Relaxed structures: Fm-3m Al(100) on P42/mnm MgSb2O6(100)

10 cells of Al(100) on 2 of MgSb2O6(100), with [021] along [001]; the film is strained by +4.6% and +4.0% in the plane and −4.0% along its normal. The learned potential PET-MAD placed the film on the substrate, for up to three pairs of terminations. DFT then relaxed up to 6 Å on each side of the interface, with the rest of the substrate held and the rest of the film rigid, and the same atoms of each slab alone.

The interface (Al60Mg16O96Sb32), relaxed in r2SCAN+rVV10:
204
Lattice="0 9.2538 0 -9.3006 0 0 0 0 43.2" pbc="T T F"
O -6.383 2.961 6.609
O -1.733 2.961 6.609
O -6.38 6.292 6.609
O -1.729 6.292 6.609
O -6.156 0 6.739
O -1.505 0 6.739
Mg -6.933 4.627 7.582
Mg -2.282 4.627 7.582
Sb -6.891 1.557 7.717
Sb -2.241 1.557 7.717
Sb -6.89 7.695 7.717
Sb -2.24 7.695 7.717
O -7.99 0 8.443
O -3.34 0 8.443
O -8.031 3.017 8.554
O -3.381 3.017 8.554
O -8.033 6.237 8.553
O -3.382 6.237 8.553
O -5.622 1.556 9.193
O -0.971 1.556 9.193
O -5.605 4.627 9.159
O -0.955 4.627 9.159
O -5.623 7.698 9.194
O -0.973 7.698 9.194
Sb -4.665 3.082 10.044
Sb -0.014 3.082 10.044
Sb -4.665 6.173 10.044
Sb -0.015 6.173 10.044
Mg -9.277 0 10.072
Mg -4.627 0 10.072
O -8.414 4.628 10.922
O -3.764 4.628 10.922
O -8.358 1.589 10.955
O -3.708 1.589 10.955
O -8.358 7.665 10.955
O -3.708 7.665 10.955
O -6.079 0.001 11.509
O -1.429 0.001 11.509
O -6.045 3.043 11.472
O -1.395 3.043 11.472
O -6.044 6.211 11.473
O -1.394 6.211 11.473
Sb -6.975 1.55 12.388
Sb -2.325 1.55 12.388
Mg -6.975 4.627 12.388
Mg -2.325 4.627 12.388
Sb -6.975 7.703 12.388
Sb -2.325 7.703 12.388
O -7.864 0 13.276
O -3.213 0 13.276
O -7.896 3.041 13.309
O -3.246 3.041 13.309
O -7.896 6.212 13.309
O -3.246 6.212 13.309
O -5.571 1.585 13.792
O -0.921 1.585 13.792
O -5.539 4.627 13.825
O -0.888 4.627 13.825
O -5.571 7.668 13.792
O -0.921 7.668 13.792
Mg -4.65 0 14.713
Mg 0 0 14.713
Sb -4.65 3.076 14.713
Sb 0 3.076 14.713
Sb -4.65 6.177 14.713
Sb 0 6.177 14.713
O -8.38 1.585 15.634
O -3.729 1.585 15.634
O -8.412 4.627 15.601
O -3.762 4.627 15.601
O -8.38 7.668 15.634
O -3.729 7.668 15.634
O -6.087 0 16.15
O -1.437 0 16.15
O -6.055 3.041 16.117
O -1.404 3.041 16.117
O -6.055 6.212 16.117
O -1.404 6.212 16.117
Sb -6.975 1.55 17.038
Sb -2.325 1.55 17.038
Mg -6.975 4.627 17.038
Mg -2.325 4.627 17.038
Sb -6.975 7.703 17.038
Sb -2.325 7.703 17.038
O -7.864 0 17.926
O -3.213 0 17.926
O -7.896 3.041 17.959
O -3.246 3.041 17.959
O -7.896 6.212 17.959
O -3.246 6.212 17.959
O -5.571 1.585 18.442
O -0.921 1.585 18.442
O -5.571 7.668 18.442
O -0.921 7.668 18.442
O -5.539 4.627 18.475
O -0.888 4.627 18.475
Mg -4.65 0 19.363
Mg 0 0 19.363
Sb -4.65 3.076 19.363
Sb 0 3.076 19.363
Sb -4.65 6.177 19.363
Sb 0 6.177 19.363
O -8.4 1.589 20.309
O -3.732 1.584 20.286
O -8.417 4.627 20.256
O -3.759 4.628 20.264
O -8.381 7.662 20.31
O -3.74 7.66 20.308
O -6.06 3.026 20.748
O -6.107 0.02 20.778
O -1.395 3.059 20.783
O -6.054 6.236 20.754
O -1.383 6.196 20.83
O -1.434 9.217 20.826
Sb -6.975 1.561 21.688
Sb -2.325 1.552 21.66
Mg -6.976 4.626 21.663
Sb -6.933 7.722 21.68
Sb -2.358 7.676 21.717
Mg -2.33 4.627 21.776
O -7.867 0.002 22.588
O -3.198 0.009 22.592
O -7.845 6.244 22.641
O -7.851 3.016 22.678
O -3.213 3.012 22.668
O -3.239 6.25 22.756
O -5.461 4.656 22.917
O -5.573 1.521 23.103
O -1.009 1.561 23.109
O -0.979 7.632 23.197
O -5.604 7.815 23.157
O -0.74 4.57 23.344
Mg -0.105 0.001 23.763
Sb -4.776 3.155 23.923
Mg -4.508 0.06 24.042
Sb -9.214 6.219 24.076
Sb -9.247 2.927 24.22
Sb -4.741 6.3 24.18
O -3.727 7.856 25.169
O -3.781 1.303 25.556
O -8.798 8.889 25.569
O -7.907 4.162 25.688
O -3.312 4.886 25.761
O -6.522 1.418 26.007
Al -2.206 1.703 26.366
Al -7.319 9.144 26.528
Al -1.852 4.353 26.581
Al -6.988 3.067 26.737
Al -4.882 1.455 26.948
Al -4.666 4.462 26.864
Al -8.659 5.371 26.856
Al -3.325 7.892 26.874
Al -0.679 8.899 26.942
Al -6.211 6.816 27.1
Al -1.449 6.844 28.622
Al -2.501 0.462 28.847
Al -8.832 1.399 28.752
Al -3.23 3.154 28.777
Al -8.094 7.824 28.811
Al -5.215 8.793 28.814
Al -0.491 4.047 28.91
Al -4.191 6.083 28.865
Al -7.028 4.95 28.951
Al -6.153 2.272 29.121
Al -7.135 0.356 30.743
Al -2.365 5.087 30.716
Al -8.92 5.994 30.717
Al -6.137 6.899 30.671
Al -3.321 7.847 30.739
Al -0.578 8.761 30.673
Al -4.231 1.339 30.807
Al -1.457 2.256 30.756
Al -5.099 4.155 30.753
Al -8.027 3.19 30.854
Al -2.395 0.425 32.644
Al -8.906 1.351 32.644
Al -6.115 2.276 32.644
Al -3.325 3.201 32.644
Al -0.535 4.127 32.644
Al -7.045 5.052 32.644
Al -4.255 5.978 32.644
Al -1.465 6.903 32.644
Al -7.976 7.828 32.644
Al -5.185 8.754 32.644
Al -7.047 0.424 34.581
Al -4.257 1.349 34.581
Al -1.467 2.274 34.581
Al -7.977 3.2 34.581
Al -5.187 4.125 34.581
Al -2.397 5.05 34.581
Al -8.907 5.976 34.581
Al -6.117 6.901 34.581
Al -3.327 7.827 34.581
Al -0.537 8.752 34.581
Al -2.399 0.423 36.538
Al -8.91 1.348 36.538
Al -6.119 2.273 36.538
Al -3.329 3.199 36.538
Al -0.539 4.124 36.538
Al -7.05 5.049 36.538
Al -4.259 5.975 36.538
Al -1.469 6.9 36.538
Al -7.979 7.825 36.538
Al -5.189 8.751 36.538

The strained slab of Fm-3m Al(100) alone (Al60), relaxed in r2SCAN+rVV10:
60
Lattice="0 9.2538 0 -9.3006 0 0 0 0 23.04" pbc="T T F"
Al -7.045 0.44 6.684
Al -4.254 1.365 6.684
Al -1.464 2.291 6.684
Al -7.975 3.216 6.684
Al -5.184 4.141 6.684
Al -2.394 5.067 6.684
Al -8.905 5.992 6.684
Al -6.114 6.918 6.684
Al -3.324 7.843 6.684
Al -0.534 8.768 6.684
Al -2.394 0.44 8.622
Al -8.904 1.366 8.622
Al -6.114 2.291 8.622
Al -3.324 3.216 8.622
Al -0.534 4.142 8.622
Al -7.044 5.067 8.622
Al -4.254 5.993 8.622
Al -1.464 6.918 8.622
Al -7.974 7.843 8.622
Al -5.184 8.769 8.622
Al -7.043 0.442 10.574
Al -4.253 1.367 10.574
Al -1.463 2.292 10.574
Al -7.973 3.218 10.574
Al -5.183 4.143 10.574
Al -2.393 5.068 10.574
Al -8.903 5.994 10.574
Al -6.113 6.919 10.574
Al -3.323 7.845 10.574
Al -0.533 8.77 10.574
Al -2.393 0.442 12.495
Al -8.903 1.368 12.495
Al -6.113 2.293 12.495
Al -3.322 3.219 12.495
Al -0.532 4.144 12.495
Al -7.043 5.069 12.495
Al -4.253 5.995 12.495
Al -1.462 6.92 12.495
Al -7.973 7.845 12.495
Al -5.183 8.771 12.495
Al -7.045 0.441 14.432
Al -4.254 1.366 14.432
Al -1.464 2.292 14.432
Al -7.975 3.217 14.432
Al -5.184 4.142 14.432
Al -2.394 5.068 14.432
Al -8.905 5.993 14.432
Al -6.114 6.918 14.432
Al -3.324 7.844 14.432
Al -0.534 8.769 14.432
Al -2.397 0.44 16.389
Al -8.907 1.365 16.389
Al -6.117 2.29 16.389
Al -3.327 3.216 16.389
Al -0.536 4.141 16.389
Al -7.047 5.066 16.389
Al -4.257 5.992 16.389
Al -1.466 6.917 16.389
Al -7.977 7.843 16.389
Al -5.187 8.768 16.389
